Relaxed crystal structures

Cu3ScO6 (Cmmm), relaxed in r2SCAN+U+rVV10:
{"group": "Cmmm", "cell": {"a": 6.745, "b": 9.561, "c": 3.128}, "sites": [["Cu", "2a", 0, 0, 0], ["Cu", "4f", 0.25, 0.25, 0.5], ["Sc", "2b", 0.5, 0, 0], ["O", "4j", 0, 0.3525, 0.5], ["O", "8p", 0.1994, 0.126, 0]]}

CuO2 (Pbca), relaxed in r2SCAN+U:
{"group": "Pbca", "cell": {"a": 4.613, "b": 4.628, "c": 5.503}, "sites": [["Cu", "4a", 0, 0, 0], ["O", "8c", 0.0934, 0.0948, 0.4299]]}

Cu3ScO6 (C2/m), relaxed in r2SCAN+U+rVV10:
{"group": "C2/m", "cell": {"a": 10.08, "b": 7.997, "c": 5.693, "beta": 107.5}, "sites": [["Sc", "2a", 0, 0, 0], ["Sc", "2b", 0, 0.5, 0], ["Cu", "4i", 0.7921, 0, 0.2659], ["Cu", "8j", 0.2896, 0.1727, 0.2642], ["O", "4i", 0.1773, 0, 0.3024], ["O", "4i", 0.406, 0, 0.2691], ["O", "8j", 0.1607, 0.3389, 0.2485], ["O", "8j", 0.4049, 0.3377, 0.2079]]}

Cu(O2)2 (Pnnm), relaxed in r2SCAN+U+rVV10:
{"group": "Pnnm", "cell": {"a": 4.492, "b": 6.931, "c": 3.113}, "sites": [["Cu", "2a", 0, 0, 0], ["O", "4g", 0.3225, 0.3479, 0], ["O", "4g", 0.3549, 0.1617, 0]]}

CuO2 (Pnnm), relaxed in r2SCAN+U+rVV10:
{"group": "Pnnm", "cell": {"a": 3.667, "b": 5.38, "c": 2.95}, "sites": [["Cu", "2a", 0, 0, 0], ["O", "4g", 0.1612, 0.4225, 0]]}

CuO2 (P21/c), relaxed in r2SCAN+U+rVV10:
{"group": "P2_1/c", "cell": {"a": 3.244, "b": 4.605, "c": 4.65, "beta": 122.69}, "sites": [["Cu", "2a", 0, 0, 0], ["O", "4e", 0.8644, 0.0947, 0.3529]]}

CuO2 (P21/c), relaxed in r2SCAN+U+rVV10:
{"group": "P2_1/c", "cell": {"a": 13.658, "b": 4.607, "c": 4.628, "beta": 97.29}, "sites": [["Cu", "2a", 0, 0, 0], ["Cu", "4e", 0.1996, 0, 0.5748], ["Cu", "4e", 0.3987, -0.0002, 0.1517], ["O", "4e", 0.0286, 0.906, 0.6059], ["O", "4e", 0.171, 0.094, 0.1593], ["O", "4e", 0.2281, 0.906, 0.9903], ["O", "4e", 0.371, 0.0942, 0.5447], ["O", "4e", 0.4272, 0.9052, 0.7572]]}

CuO2 (Pbca), relaxed in HSE06:
{"group": "Pbca", "cell": {"a": 4.602, "b": 4.616, "c": 5.69}, "sites": [["Cu", "4a", 0, 0, 0], ["O", "8c", 0.0939, 0.0954, 0.4358]]}
